K2MgSiTe4 (I-4)

K2MgSiTe4 was modelled from Ag2ZnSiTe4 (I-4; itself a constructed crystal) by replacing Ag by Au, then replacing Zn by Mg, then replacing Au by K.

How was it computed?
The geometry is from PBEsol (our DFT code, 420 eV cutoff) under symmetry constraints. Values from the hybrid HSE06 (our DFT code), the hybrid PBE0+SOC (our DFT code) and the machine-learned potential PET-MAD-S 1.6 follow a separate relaxation.

Computing times, on virtual CPUs of a shared AMD EPYC server
Method | k-points | One run
PBEsol (our DFT code) | 6×6×6 | 62 s on 1 CPU
r2SCAN (GPAW) | 6×6×6 | not given
rMGGAC (VASP) | 6×6×6 | not given
HSE06 (our DFT code) | 3×3×3 | 44 s on 2 CPUs
PBE0+SOC (our DFT code) | 3×3×3 | 3.4 min on 4 CPUs
HSE06 (VASP) | 3×3×3 | not given
PET-MAD-S 1.6 | n/a | under 1 s on 1 CPU
One run is the wall time to compute the 8-atom cell from scratch, at fixed geometry with those k-points, plus any analysis of its bands, orbitals and charges, which differs between methods. Semilocal runs correct the energies, forces and stresses of HSE06 (our DFT code), PBE0+SOC (our DFT code) and HSE06 (VASP) for a coarse k-mesh, and a single run's time leaves them out.

The cell's proportions changed by 82% as it relaxed. The PBE0+SOC k-mesh misses a band edge, which was reached by a step of 0.61 eV along the PBEsol bands. PBE0 is a global hybrid on PBE. PBE0 typically makes a semiconductor's gap 0.5 eV too wide. The HSE06 k-mesh is coarse, which can put its gap about 0.1 eV off.

Where are the atoms?
Tetragonal, I-4 (No. 82), with a = 8.027 Å, c = 8.855 Å
Si 2c (0, 1/2, 1/4)
Mg 2b (0, 0, 1/2)
K 2a (0, 0, 0), 2d (1/2, 0, 1/4)
Te 8g (0.160, 0.283, 0.395)

Mg has 4 Te at 2.77 Å; Si has 4 Te at 2.52 Å.

What does the calculation predict?
Property | Method and value
Band gap (eV) | PBEsol gives 1.56, HSE06 gives 2.50, PBE0+SOC gives 2.99
Formation energy (eV/atom) | PBEsol gives −0.660, HSE06 gives −0.813, PET-MAD-S 1.6 gives −0.870
Volume per atom (Å³) | PBEsol gives 35.66, HSE06 gives 37.24, PBE0+SOC gives 37.20, PET-MAD-S 1.6 gives 36.91
Mean static permittivity | PBEsol gives 12.4
Harmonic-mean electron mass (m_e) | PBEsol gives 0.946, HSE06 gives 0.960
Long-wavelength refractive index | PBEsol gives 2.42

In PBEsol the gap is direct; the valence edge is mainly Te p; the conduction edge is mainly Te p and Si s.

What is known of its stability?
At 0 K, PBEsol finds it unstable against strain, though PBEsol in the program VASP finds no imaginary vibration at the zone centre.